Relaxed point defects in Hf3O3N2 (Cmcm)

Each is one defect in a periodic cell, named by the atoms that it adds and removes. Nearby atoms may have rearranged, and its site needn't be the most stable one. Unless it was free, the lattice is the bulk crystal's, which may come from another functional.

O in place of one Hf atom (Hf29N20O31, charge +2), loosely relaxed in r2SCAN:
80
Lattice="0 -10.5088 0 0 0 10.536 -10.0793 -5.2544 0" pbc="T T T"
Hf -3.954 -12.02 0.577
Hf -6.141 -6.759 0.582
Hf 0.001 -1.515 0.633
Hf -7.834 -12.055 0.663
Hf -2.256 -6.772 0.671
N -5.938 -12.622 0.756
N -8.082 -7.401 0.822
N -4.152 -7.376 0.763
N -1.997 -2.14 0.818
O -10.069 -15.351 1.087
O -8.024 -10.083 1.222
O -4.044 -10.05 1.199
O -6.001 -4.799 1.199
O -2.067 -4.811 1.226
N -0.076 -6.992 1.416
O -7.749 -12.893 2.631
O -9.918 -12.161 2.635
Hf -8.075 -8.533 2.632
Hf -4.125 -8.537 2.633
O -6.08 -7.859 2.632
O -2.315 -7.539 2.625
Hf -5.962 -3.281 2.632
Hf -2.012 -3.254 2.632
O -3.999 -2.563 2.637
O 0.001 -2.637 2.635
N -0.113 -7.079 3.829
O -8.051 -10.094 4.037
O -2.053 -4.812 4.041
O -4.047 -10.051 4.063
O -6.011 -4.798 4.069
O -10.072 -15.361 4.173
N -8.078 -7.41 4.445
N -1.995 -2.141 4.45
N -5.94 -12.619 4.517
N -4.154 -7.375 4.494
Hf -7.838 -12.064 4.59
Hf -10.076 -6.778 4.629
Hf -2.268 -6.772 4.6
Hf -3.952 -12.019 4.684
Hf -6.136 -6.763 4.689
Hf 0 -9.225 5.881
Hf -8.068 -9.058 5.868
Hf -4.028 -9.035 5.912
Hf -6.038 -3.772 5.908
Hf -2.007 -3.784 5.872
N -8.137 -13.647 5.983
N -1.946 -8.378 5.973
N -10.071 -8.501 6.099
N -6.037 -8.456 6.11
N -4.031 -3.201 6.116
O -8.01 -11.018 6.472
O -3.95 -10.99 6.504
O -6.121 -5.74 6.507
O -2.073 -5.749 6.479
O -10.071 -5.809 6.563
O -6.105 -13.234 7.898
Hf -4.012 -12.573 7.897
Hf -8.113 -12.526 7.896
O -8.037 -7.98 7.904
O -3.962 -7.984 7.9
O -0.001 -7.94 7.903
Hf -10.071 -7.401 7.902
Hf -6.056 -7.316 7.901
Hf -1.955 -7.26 7.902
O -2.019 -2.706 7.901
O -0.006 -0.552 9.237
O -8.01 -11.011 9.322
O -3.957 -10.991 9.294
O -6.128 -5.74 9.297
O -2.063 -5.749 9.322
N -10.071 -8.498 9.707
N -6.03 -8.452 9.698
N -4.03 -3.198 9.682
N -8.128 -13.643 9.816
N -1.942 -8.378 9.826
Hf -10.075 -14.471 9.913
Hf -8.067 -9.051 9.93
Hf -4.017 -9.036 9.891
Hf -6.036 -3.773 9.892
Hf -2.01 -3.783 9.929

O in place of one Hf atom (Hf29N20O31, charge -2), loosely relaxed in r2SCAN:
80
Lattice="0 -10.5088 0 0 0 10.536 -10.0793 -5.2544 0" pbc="T T T"
Hf -8.07 -12.038 0.6
Hf -4.031 -12.035 0.62
Hf -10.06 -6.752 0.611
Hf -6.049 -6.769 0.609
Hf -2 -6.781 0.655
N -10.075 -12.608 0.832
N -4.04 -7.354 0.845
N -8.049 -7.35 0.843
N -6.045 -12.613 0.851
N -2.01 -2.076 0.852
O -0.045 -10.024 1.108
O -8.048 -10.063 1.234
O -4.052 -10.055 1.222
O -6.022 -4.807 1.227
O -2.004 -4.8 1.253
Hf -4.05 -8.504 2.631
O -10.069 -7.961 2.582
O -6.058 -7.87 2.638
O -2.043 -7.887 2.604
Hf -1.984 -3.222 2.648
O -4.016 -2.604 2.635
Hf -10.072 -13.827 2.66
O -8.066 -13.166 2.652
Hf -8.091 -8.52 2.656
Hf -6.052 -3.24 2.651
O -9.949 -15.505 3.659
O -2.101 -4.795 4.042
O -8.057 -10.075 4.063
O -4.034 -10.06 4.057
O -6.026 -4.805 4.054
N -0.051 -7.157 4.313
N -6.013 -12.6 4.416
N -4.056 -7.372 4.428
N -8.069 -7.363 4.451
N -1.987 -2.1 4.453
Hf -2.042 -6.728 4.623
Hf -4.012 -12.042 4.682
Hf -6.079 -6.76 4.663
Hf -10.061 -6.617 4.744
Hf -8.06 -12.112 4.759
O -1.069 -8.693 5.307
Hf -8.102 -9.024 5.853
Hf -4.124 -9.002 5.861
Hf -6.053 -3.735 5.896
Hf -1.995 -3.743 5.88
N -7.953 -13.606 6.124
N -6.062 -8.427 6.106
N 0 -3.277 6.143
N -4.013 -3.141 6.12
N -2.022 -8.396 6.183
O -8.042 -10.963 6.517
O -4.032 -10.96 6.501
O -6.037 -5.729 6.492
O -2.04 -5.746 6.462
O -0.034 -0.589 6.523
Hf -8.095 -12.553 7.869
Hf -4.018 -12.533 7.921
O -8.045 -7.908 7.921
O -4.007 -7.929 7.856
Hf -10.067 -7.276 7.872
Hf -6.047 -7.276 7.907
O -2.013 -2.68 7.932
O -6 -13.176 7.958
Hf -1.944 -7.202 8.004
O -0.007 -7.628 8.129
O -8.004 -10.972 9.345
O -4.023 -10.967 9.329
O -10.063 -5.729 9.313
O -6.025 -5.716 9.317
O -2.049 -5.683 9.365
N -8.04 -13.694 9.717
N -6.035 -8.409 9.702
N -2.041 -8.404 9.725
N -4.012 -3.151 9.737
N -10.066 -8.433 9.751
Hf -10.07 -14.24 9.875
Hf -8.063 -9.01 9.947
Hf -4.034 -8.998 9.939
Hf -6.038 -3.737 9.938
Hf -1.991 -3.722 9.971

O in place of one Hf atom (Hf29N20O31, charge -4), loosely relaxed in r2SCAN:
80
Lattice="0 -10.5088 0 0 0 10.536 -10.0793 -5.2544 0" pbc="T T T"
N -10.078 -12.519 0.599
Hf -4.016 -12.047 0.576
Hf -10.077 -6.778 0.569
Hf -6.058 -6.792 0.576
Hf -8.127 -12.084 0.66
Hf -1.949 -6.828 0.659
N -5.996 -12.645 0.774
N -8.061 -7.4 0.816
N -4.08 -7.392 0.773
N -2.013 -2.146 0.815
O -10.078 -15.427 1.103
O -8.049 -10.081 1.21
O -4.022 -10.071 1.211
O -6.051 -4.817 1.209
O -2.025 -4.826 1.208
O -7.894 -12.887 2.614
Hf -8.045 -8.528 2.628
Hf -4.01 -8.467 2.616
O -10.077 -7.988 2.639
O -6.043 -7.833 2.621
O -2.183 -7.631 2.614
Hf -2.032 -3.274 2.626
Hf -6.066 -3.213 2.615
O -4.031 -2.579 2.617
O -10.076 -11.451 3.839
O -4.015 -10.064 4.031
O -7.767 -10.035 4.039
O -6.058 -4.81 4.032
O -2.309 -4.782 4.037
O -10.077 -15.459 4.117
N -8.056 -7.388 4.426
N -2.022 -2.134 4.425
N -6.009 -12.627 4.462
N -4.067 -7.372 4.465
Hf -8.088 -12.048 4.559
N 0.001 -7.406 4.593
Hf -1.989 -6.794 4.557
Hf -4.024 -12.035 4.666
Hf -6.053 -6.781 4.664
Hf 0.001 -1.55 4.651
Hf 0 -9.081 5.723
Hf -8.04 -9.048 5.847
Hf -4.017 -9.002 5.847
Hf -2.037 -3.796 5.846
Hf -6.061 -3.748 5.847
N -8.044 -13.733 6.086
N -10.078 -8.518 6.085
N -2.033 -8.48 6.088
N -6.051 -8.431 6.111
N -4.026 -3.177 6.11
O -8.085 -11.011 6.45
O -1.996 -5.756 6.45
O -4.044 -10.988 6.48
O -6.038 -5.733 6.48
O -0.001 -0.528 6.518
O -6.039 -13.169 7.89
O -10.077 -13.134 7.893
Hf -8.102 -12.574 7.885
Hf -4.028 -12.559 7.894
O -8.059 -7.936 7.882
O -4.038 -7.914 7.889
Hf -10.077 -7.337 7.88
Hf -6.045 -7.305 7.893
Hf -1.972 -7.321 7.884
O -2.018 -2.684 7.882
O 0.001 -0.55 9.249
O -8.003 -11.004 9.287
O -4.036 -10.994 9.3
O -2.077 -5.75 9.286
O -6.044 -5.739 9.3
N -8.043 -13.731 9.683
N -10.077 -8.519 9.666
N -2.033 -8.478 9.681
N -6.064 -8.45 9.668
N -4.012 -3.195 9.67
Hf -8.066 -9.063 9.921
Hf -4.023 -9.002 9.929
Hf -2.01 -3.809 9.919
Hf -6.054 -3.747 9.929
Hf 0 -9.028 10.043

O in place of one Hf atom (Hf29N20O31, charge -6), loosely relaxed in r2SCAN:
80
Lattice="0 -10.5088 0 0 0 10.536 -10.0793 -5.2544 0" pbc="T T T"
N -10.031 -12.517 0.638
Hf -4.055 -12.021 0.631
Hf -10.043 -6.772 0.6
Hf -6.046 -6.789 0.571
Hf -8.094 -12.07 0.673
Hf -1.931 -6.919 0.726
N -6.007 -12.691 0.784
N -8.051 -7.432 0.821
N -4.114 -7.267 0.78
N -2.006 -2.088 0.845
O -9.762 -15.444 1.128
O -8.039 -10.079 1.235
O -6.086 -4.815 1.221
O -1.981 -4.79 1.248
O -4.562 -10.158 1.264
O -2.41 -9.072 1.261
O -7.871 -12.842 2.648
Hf -8.009 -8.501 2.632
Hf -3.84 -8.493 2.57
O -10.049 -7.91 2.64
Hf -6.058 -3.214 2.635
Hf -1.982 -3.223 2.633
O -4.014 -2.608 2.639
O -6.031 -7.837 2.652
O -2.202 -7.18 2.74
O -8.009 -10.047 4.049
O -6.018 -4.807 4.042
O -3.95 -10.051 4.064
O -1.988 -4.716 4.082
O -10.053 -15.364 4.155
N -8.04 -7.366 4.44
N -1.99 -2.057 4.444
N -5.964 -12.63 4.473
N -4.042 -7.378 4.502
Hf -8.085 -12.046 4.604
Hf -1.937 -6.718 4.647
N -10.042 -12.437 4.668
Hf -4.001 -12.002 4.698
Hf -6.003 -6.799 4.658
Hf -10.041 -6.718 4.687
Hf -10.055 -14.203 5.749
Hf -8.038 -9.014 5.872
Hf -3.978 -8.953 5.869
Hf -6.013 -3.74 5.862
Hf -1.984 -3.716 5.887
N -7.995 -13.7 6.093
N -10.049 -8.456 6.122
N -6.045 -8.441 6.115
N -1.99 -8.431 6.097
N -3.99 -3.151 6.133
O -7.959 -10.962 6.497
O -4.035 -10.967 6.514
O -10.013 -5.746 6.548
O -6.005 -5.725 6.481
O -2.069 -5.635 6.508
O -10.026 -13.001 7.818
O -4.007 -7.822 7.826
O -6.001 -13.165 7.909
Hf -8.066 -12.54 7.896
Hf -3.995 -12.537 7.936
O -8.039 -7.922 7.913
Hf -10.048 -7.296 7.92
Hf -5.981 -7.318 7.916
Hf -1.955 -7.252 7.893
O -1.99 -2.634 7.909
O -7.956 -10.998 9.32
O -6.06 -5.733 9.295
O -2.038 -5.728 9.343
O -0.069 -0.524 9.284
O -3.932 -10.993 9.35
N -1.96 -8.449 9.514
N -8.039 -13.73 9.664
N -10.053 -8.503 9.693
N -6.005 -8.455 9.674
N -3.999 -3.198 9.696
Hf -8.009 -9.045 9.937
Hf -6.048 -3.755 9.937
Hf -1.991 -3.809 9.976
Hf -10.059 -14.278 10.112
Hf -3.857 -9.037 10.145

O in place of one Hf atom (Hf29N20O31, charge +1, atomic moments summing to 0.8 μB), loosely relaxed in r2SCAN:
80
Lattice="0 -10.5088 0 0 0 10.536 -10.0793 -5.2544 0" pbc="T T T"
Hf -3.966 -12.02 0.575
Hf -10.077 -6.785 0.63
Hf -6.12 -6.772 0.575
Hf -7.852 -12.062 0.673
Hf -2.241 -6.779 0.676
N -5.946 -12.626 0.759
N -8.076 -7.407 0.82
N -4.141 -7.378 0.773
N -2.001 -2.138 0.816
O -10.073 -15.367 1.087
O -7.999 -10.085 1.224
O -4.047 -10.053 1.201
O -6.005 -4.807 1.197
O -2.092 -4.808 1.224
N -0.096 -6.951 1.422
O -7.746 -12.928 2.631
O -9.839 -12.099 2.64
Hf -8.061 -8.527 2.632
Hf -4.1 -8.523 2.632
O -10.078 -7.904 2.631
O -6.075 -7.848 2.632
O -2.294 -7.58 2.632
Hf -5.959 -3.286 2.631
Hf -2.018 -3.25 2.631
O -3.999 -2.56 2.632
N -0.103 -6.976 3.851
O -8.007 -10.088 4.038
O -2.079 -4.809 4.039
O -4.045 -10.054 4.062
O -6.005 -4.807 4.068
O -10.074 -15.367 4.175
N -8.076 -7.408 4.443
N -2.001 -2.139 4.447
N -5.947 -12.625 4.505
N -4.142 -7.378 4.49
Hf -7.854 -12.064 4.589
Hf -10.077 -6.785 4.634
Hf -2.243 -6.779 4.591
Hf -3.966 -12.021 4.688
Hf -6.12 -6.772 4.69
Hf -0.003 -9.222 5.879
Hf -8.063 -9.054 5.867
Hf -4.033 -9.028 5.899
Hf -6.04 -3.773 5.899
Hf -2.014 -3.784 5.871
N -8.137 -13.651 5.986
N -1.945 -8.381 5.982
N -10.076 -8.503 6.096
N -6.042 -8.46 6.118
N -4.034 -3.2 6.121
O -8.029 -11.019 6.472
O -3.967 -10.989 6.505
O -6.12 -5.74 6.505
O -2.06 -5.748 6.479
O -0.002 -0.555 6.563
O -6.11 -13.23 7.9
Hf -4.018 -12.574 7.899
Hf -8.118 -12.532 7.899
O -8.049 -7.973 7.9
O -3.968 -7.974 7.9
O -0.002 -7.946 7.898
Hf -10.073 -7.408 7.9
Hf -6.058 -7.325 7.9
Hf -1.959 -7.267 7.901
O -2.024 -2.704 7.9
O -0.003 -0.555 9.235
O -8.03 -11.018 9.326
O -3.965 -10.988 9.294
O -6.119 -5.74 9.295
O -2.053 -5.748 9.321
N -10.076 -8.503 9.705
N -6.04 -8.459 9.683
N -4.035 -3.199 9.679
N -8.137 -13.649 9.814
N -1.943 -8.38 9.819
Hf -0.003 -9.223 9.918
Hf -8.062 -9.052 9.932
Hf -4.032 -9.027 9.901
Hf -6.04 -3.773 9.9
Hf -2.016 -3.784 9.929

O in place of one Hf atom (Hf29N20O31, charge -1, atomic moments summing to 0.9 μB), loosely relaxed in r2SCAN:
80
Lattice="0 -10.5088 0 0 0 10.536 -10.0793 -5.2544 0" pbc="T T T"
Hf -8.069 -12.029 0.588
Hf -4.038 -12.033 0.618
Hf -6.039 -6.761 0.609
Hf -10.046 -6.749 0.6
Hf -2.006 -6.777 0.67
N -6.05 -12.61 0.841
N -8.033 -7.347 0.842
N -0.004 -7.347 0.826
N -2.005 -2.066 0.842
N -4.035 -7.36 0.868
O -10.063 -15.279 1.096
O -8.041 -10.055 1.23
O -4.04 -10.052 1.237
O -6.022 -4.802 1.217
O -2 -4.792 1.244
Hf -10.049 -13.837 2.628
O -8.058 -13.177 2.643
O -10.064 -7.943 2.583
O -2.032 -7.873 2.635
Hf -6.047 -3.244 2.64
Hf -1.983 -3.201 2.626
O -4.014 -2.593 2.628
Hf -8.085 -8.508 2.652
Hf -4.043 -8.514 2.655
O -6.036 -7.854 2.672
O -0.026 -10.232 3.677
O -6.015 -4.812 4.046
O -2.109 -4.798 4.015
O -8.064 -10.063 4.054
O -4.067 -10.068 4.07
N -0.028 -7.158 4.283
N -6.008 -12.613 4.414
N -4.014 -7.4 4.5
N -8.07 -7.345 4.452
N -1.995 -2.127 4.458
Hf -2.026 -6.668 4.572
Hf -8.037 -12.099 4.743
Hf -4.016 -12.051 4.679
Hf -6.082 -6.754 4.658
Hf -10.077 -6.627 4.736
O -0.843 -8.744 5.58
Hf -8.121 -9.025 5.845
Hf -4.19 -9.022 5.891
Hf -6.065 -3.739 5.892
Hf -2.006 -3.734 5.89
N -7.977 -13.601 6.105
N -6.081 -8.451 6.106
N -0.012 -3.277 6.137
N -4.024 -3.154 6.121
N -1.912 -8.536 6.155
O -2.024 -5.789 6.428
O -8.056 -10.961 6.506
O -4.032 -10.971 6.507
O -6.053 -5.737 6.485
O -0.065 -0.589 6.513
O -3.988 -7.922 7.803
O -6.016 -13.175 7.945
Hf -8.115 -12.547 7.858
Hf -4.031 -12.539 7.922
O -8.047 -7.894 7.917
Hf -10.072 -7.271 7.868
Hf -6.06 -7.267 7.912
O -2.019 -2.694 7.923
Hf -1.976 -7.155 8.044
O -0.043 -7.623 8.107
O -8.015 -10.965 9.335
O -4.028 -10.966 9.333
O -6.019 -5.716 9.314
O -0.002 -0.469 9.302
O -2.069 -5.678 9.36
N -8.054 -13.684 9.702
N -10.062 -8.428 9.745
N -6.02 -8.405 9.694
N -2.052 -8.39 9.727
N -4.018 -3.149 9.737
Hf -10.073 -14.237 9.864
Hf -8.058 -9.005 9.942
Hf -6.049 -3.731 9.929
Hf -4.034 -9.009 9.963
Hf -1.992 -3.7 9.971

O in place of one Hf atom (Hf29N20O31, charge -3, atomic moments summing to 0.7 μB), loosely relaxed in r2SCAN:
80
Lattice="0 -10.5088 0 0 0 10.536 -10.0793 -5.2544 0" pbc="T T T"
Hf -4.019 -12.049 0.573
N 0.001 -7.266 0.619
Hf -10.077 -6.777 0.575
Hf -6.056 -6.794 0.573
Hf -8.126 -12.084 0.655
Hf -1.951 -6.829 0.655
N -5.999 -12.651 0.775
N -8.06 -7.402 0.814
N -4.077 -7.398 0.775
N -2.015 -2.148 0.813
O -10.076 -15.427 1.115
O -8.053 -10.082 1.214
O -4.023 -10.075 1.212
O -6.052 -4.82 1.21
O -2.022 -4.828 1.212
O -7.891 -12.885 2.628
Hf -8.045 -8.522 2.621
Hf -4.022 -8.481 2.605
O -10.077 -7.972 2.645
O -6.044 -7.835 2.623
O -2.186 -7.631 2.628
Hf -2.032 -3.268 2.619
Hf -6.056 -3.225 2.604
O -4.031 -2.583 2.62
O -10.078 -11.49 3.818
O -4.023 -10.061 4.039
O -7.781 -10.035 4.04
O -6.05 -4.807 4.039
O -2.294 -4.781 4.04
O -10.075 -15.402 4.152
N -8.062 -7.38 4.424
N -2.016 -2.125 4.423
N -10.077 -12.637 4.489
N -5.996 -12.625 4.464
Hf -7.994 -12.049 4.549
N -4.079 -7.371 4.466
Hf -2.081 -6.795 4.547
Hf 0.001 -1.538 4.641
Hf -4.007 -12.031 4.665
Hf -6.069 -6.776 4.664
Hf -10.078 -14.392 5.807
Hf -8.044 -9.041 5.851
Hf -4.023 -9.007 5.862
Hf -6.054 -3.754 5.861
Hf -2.033 -3.788 5.851
N -8.059 -13.71 6.064
N -2.016 -8.455 6.064
N -6.05 -8.435 6.107
N -4.027 -3.18 6.107
N 0.001 -3.239 6.072
O -8.108 -11.009 6.438
O -1.972 -5.755 6.439
O -4.023 -10.987 6.483
O -6.058 -5.732 6.483
O -0.002 -0.523 6.536
O -6.045 -13.172 7.88
O -10.078 -13.146 7.868
Hf -8.099 -12.566 7.891
Hf -4.026 -12.562 7.897
O -8.06 -7.944 7.88
O -4.032 -7.918 7.878
Hf -10.077 -7.35 7.901
Hf -6.047 -7.308 7.897
Hf -1.975 -7.312 7.89
O -2.018 -2.691 7.881
O -8.003 -11.007 9.287
O -4.037 -10.998 9.299
O -2.078 -5.754 9.287
O -6.042 -5.743 9.299
O -0.001 -0.552 9.252
N -8.047 -13.729 9.678
N -10.077 -8.522 9.67
N -6.06 -8.453 9.667
N -2.029 -8.476 9.677
N -4.016 -3.198 9.669
Hf -8.063 -9.064 9.924
Hf -4.021 -9.008 9.928
Hf -6.056 -3.753 9.927
Hf -2.013 -3.811 9.922
Hf 0.001 -9.031 10.057

O in place of one Hf atom (Hf29N20O31, charge -5, atomic moments summing to 0.9 μB), loosely relaxed in r2SCAN:
80
Lattice="0 -10.5088 0 0 0 10.536 -10.0793 -5.2544 0" pbc="T T T"
N -10.035 -12.48 0.629
Hf -4.04 -12.003 0.628
Hf -10.036 -6.767 0.614
Hf -6.052 -6.774 0.584
Hf -8.086 -12.058 0.685
Hf -1.925 -6.871 0.691
N -5.993 -12.669 0.796
N -8.042 -7.424 0.833
N -4.103 -7.293 0.786
O -2.259 -9.098 0.932
N -2.003 -2.085 0.858
O -9.693 -15.451 1.159
O -8.033 -10.069 1.241
O -6.064 -4.806 1.23
O -4.484 -10.104 1.265
O -1.996 -4.791 1.252
Hf -3.886 -8.471 2.548
Hf -8.013 -8.503 2.643
O -6.018 -7.847 2.649
Hf -6.056 -3.205 2.645
Hf -1.983 -3.227 2.641
O -7.871 -12.835 2.653
O -10.047 -7.917 2.654
O -2.177 -7.334 2.703
O -4.01 -2.592 2.653
O -3.916 -10.058 4.043
O -8.013 -10.049 4.06
O -6.023 -4.802 4.051
O -2.002 -4.748 4.08
O -0.003 -10.116 4.162
N -8.035 -7.365 4.449
N -5.97 -12.627 4.486
N -4.051 -7.393 4.462
N -1.985 -2.085 4.458
Hf -8.092 -12.049 4.613
Hf -1.941 -6.75 4.613
N -10.052 -12.449 4.668
Hf -3.998 -12.015 4.692
Hf -6.009 -6.79 4.664
Hf -10.042 -6.724 4.694
Hf -10.062 -14.216 5.755
Hf -3.984 -8.975 5.84
Hf -8.038 -9.02 5.883
Hf -6.023 -3.735 5.871
Hf -1.984 -3.728 5.886
N -8.012 -13.703 6.109
N -10.049 -8.463 6.132
N -6.032 -8.436 6.121
N -2.009 -8.421 6.105
N -3.991 -3.159 6.137
O -7.973 -10.967 6.508
O -4.033 -10.968 6.505
O -5.992 -5.727 6.489
O -2.076 -5.67 6.515
O -10.022 -5.747 6.558
O -6.01 -13.161 7.917
O -10.055 -13.013 7.859
Hf -8.079 -12.543 7.91
Hf -4.002 -12.537 7.929
O -8.038 -7.906 7.913
O -4.007 -7.875 7.905
Hf -10.055 -7.287 7.927
Hf -5.999 -7.305 7.912
Hf -1.965 -7.221 7.866
O -1.992 -2.64 7.912
O -7.955 -10.994 9.327
O -3.957 -10.976 9.342
O -6.049 -5.726 9.307
O -2.05 -5.714 9.335
O -0.085 -0.514 9.309
N -1.972 -8.439 9.549
N -8.039 -13.728 9.689
N -10.054 -8.493 9.703
N -6.03 -8.441 9.682
N -3.996 -3.175 9.703
Hf -8.027 -9.045 9.946
Hf -6.04 -3.742 9.948
Hf -3.954 -9.006 10.036
Hf -1.993 -3.786 9.977
Hf -10.036 -14.282 10.166

N in place of one Hf atom (Hf29N21O30, charge +1), loosely relaxed in r2SCAN:
80
Lattice="0 -10.5088 0 0 0 10.536 -10.0793 -5.2544 0" pbc="T T T"
Hf -3.957 -12.016 0.574
Hf -10.078 -6.782 0.629
Hf -6.12 -6.762 0.574
Hf -7.828 -12.044 0.663
Hf -2.252 -6.789 0.663
N -5.936 -12.615 0.76
N -8.078 -7.4 0.819
N -4.142 -7.36 0.76
N -1.999 -2.144 0.821
O -10.072 -15.368 1.094
O -8.012 -10.075 1.224
O -4.05 -10.047 1.199
O -6.019 -4.793 1.2
O -2.062 -4.82 1.224
N -10.075 -12.309 1.449
O -7.75 -12.851 2.631
Hf -8.065 -8.518 2.633
Hf -4.112 -8.518 2.632
O -10.077 -7.899 2.633
O -6.078 -7.832 2.634
O -2.328 -7.593 2.631
N 0.001 -7.083 2.625
Hf -5.966 -3.264 2.632
Hf -2.013 -3.261 2.633
O -3.998 -2.572 2.633
N -10.078 -12.33 3.798
O -8.023 -10.078 4.041
O -2.052 -4.822 4.041
O -4.052 -10.047 4.064
O -6.017 -4.793 4.065
O -10.073 -15.37 4.174
N -8.077 -7.401 4.446
N -1.999 -2.145 4.445
N -5.937 -12.615 4.504
N -4.14 -7.359 4.505
Hf -7.83 -12.047 4.601
Hf -10.078 -6.784 4.635
Hf -2.249 -6.791 4.601
Hf -3.957 -12.017 4.69
Hf -6.12 -6.763 4.691
Hf -10.077 -14.471 5.873
Hf -8.065 -9.042 5.872
Hf -4.04 -9.021 5.902
Hf -6.035 -3.768 5.901
Hf -2.01 -3.789 5.871
N -8.132 -13.639 5.984
N -1.944 -8.384 5.982
N -10.078 -8.497 6.1
N -6.046 -8.453 6.12
N -4.03 -3.198 6.119
O -8.017 -11.007 6.479
O -3.962 -10.985 6.505
O -2.065 -5.752 6.481
O -6.12 -5.731 6.506
O -0.003 -0.546 6.565
O -10.078 -13.19 7.899
O -6.105 -13.227 7.9
Hf -4.014 -12.572 7.899
Hf -8.115 -12.527 7.899
O -8.054 -7.959 7.9
O -3.97 -7.975 7.9
Hf -10.077 -7.397 7.901
Hf -6.061 -7.32 7.9
Hf -1.959 -7.272 7.9
O -2.025 -2.704 7.9
O -0.004 -0.544 9.24
O -8.02 -11.007 9.321
O -3.963 -10.985 9.294
O -2.063 -5.751 9.32
O -6.119 -5.732 9.294
N -6.048 -8.452 9.679
N -4.031 -3.196 9.68
N 0 -3.242 9.701
N -8.129 -13.638 9.816
N -1.945 -8.384 9.819
Hf -10.077 -14.467 9.932
Hf -8.066 -9.042 9.93
Hf -4.04 -9.021 9.899
Hf -6.036 -3.769 9.899
Hf -2.012 -3.787 9.93

N in place of one Hf atom (Hf29N21O30, charge +3), loosely relaxed in r2SCAN:
80
Lattice="0 -10.5088 0 0 0 10.536 -10.0793 -5.2544 0" pbc="T T T"
Hf -8.049 -11.989 0.607
Hf -4.056 -12.019 0.601
Hf -6.048 -6.766 0.616
Hf -2.06 -6.741 0.575
Hf -0.03 -1.528 0.627
N -6.064 -12.61 0.848
N -8.066 -7.326 0.838
N -0.015 -7.326 0.806
N -2.055 -2.103 0.844
N -4.033 -7.367 0.86
O -4.031 -10.057 1.234
O -8.067 -10.027 1.222
O -6.081 -4.787 1.219
O -2.053 -4.795 1.22
O -0.04 -10.052 1.29
Hf -0.019 -8.479 2.462
O -8.088 -13.006 2.643
Hf -4.041 -8.528 2.632
Hf -8.096 -8.441 2.623
Hf -6.04 -3.26 2.622
Hf -1.991 -3.252 2.644
O -0.006 -2.606 2.611
O -1.98 -7.864 2.697
O -6.032 -7.832 2.68
O -4.054 -2.621 2.681
O -8.047 -10.007 4.017
O -6.02 -4.815 4.043
O -1.903 -4.828 4.048
O -4.101 -10.064 4.066
O -9.555 -15.058 4.262
N -6.071 -12.636 4.498
N -8.087 -7.339 4.481
N -4.009 -7.344 4.5
N -1.998 -2.077 4.454
N -9.938 -12.862 4.603
Hf -4.003 -12.031 4.649
Hf -7.94 -11.877 4.555
Hf -6.082 -6.77 4.666
Hf -2.03 -6.824 4.681
Hf -0.008 -1.439 4.864
N -9.276 -13.948 5.045
N -8.308 -13.892 5.849
Hf -4.132 -9.08 5.931
Hf -8.095 -8.984 5.908
Hf -5.947 -3.803 5.881
Hf -1.991 -3.783 5.865
N -2.158 -8.375 6.046
N -6.09 -8.435 6.107
N -4.021 -3.221 6.08
N -0.01 -3.164 6.112
O -8.044 -11.027 6.415
O -4.044 -11.025 6.492
O -6.044 -5.74 6.491
O -1.998 -5.74 6.475
O -0.101 -0.529 6.574
O -6.166 -13.229 7.756
Hf -4.051 -12.559 7.902
O -4.068 -7.966 7.903
O -8.085 -7.928 7.92
Hf -6.063 -7.277 7.933
Hf -1.997 -7.274 7.9
O -2.051 -2.674 7.915
Hf -0.04 -1.978 7.926
Hf -8.156 -12.449 7.965
O -0.012 -7.747 8.048
O -8.065 -10.95 9.291
O -4.075 -10.992 9.314
O -6.058 -5.725 9.325
O -2.094 -5.715 9.312
O -0.009 -0.454 9.382
N -8.07 -13.635 9.704
N -6.053 -8.408 9.733
N -2.04 -8.424 9.708
N -4.089 -3.164 9.692
Hf -0.023 -8.989 9.846
N -0.03 -3.167 9.755
Hf -8.083 -8.965 9.946
Hf -4.039 -9.023 9.921
Hf -6.087 -3.768 9.932
Hf -2.053 -3.75 9.932
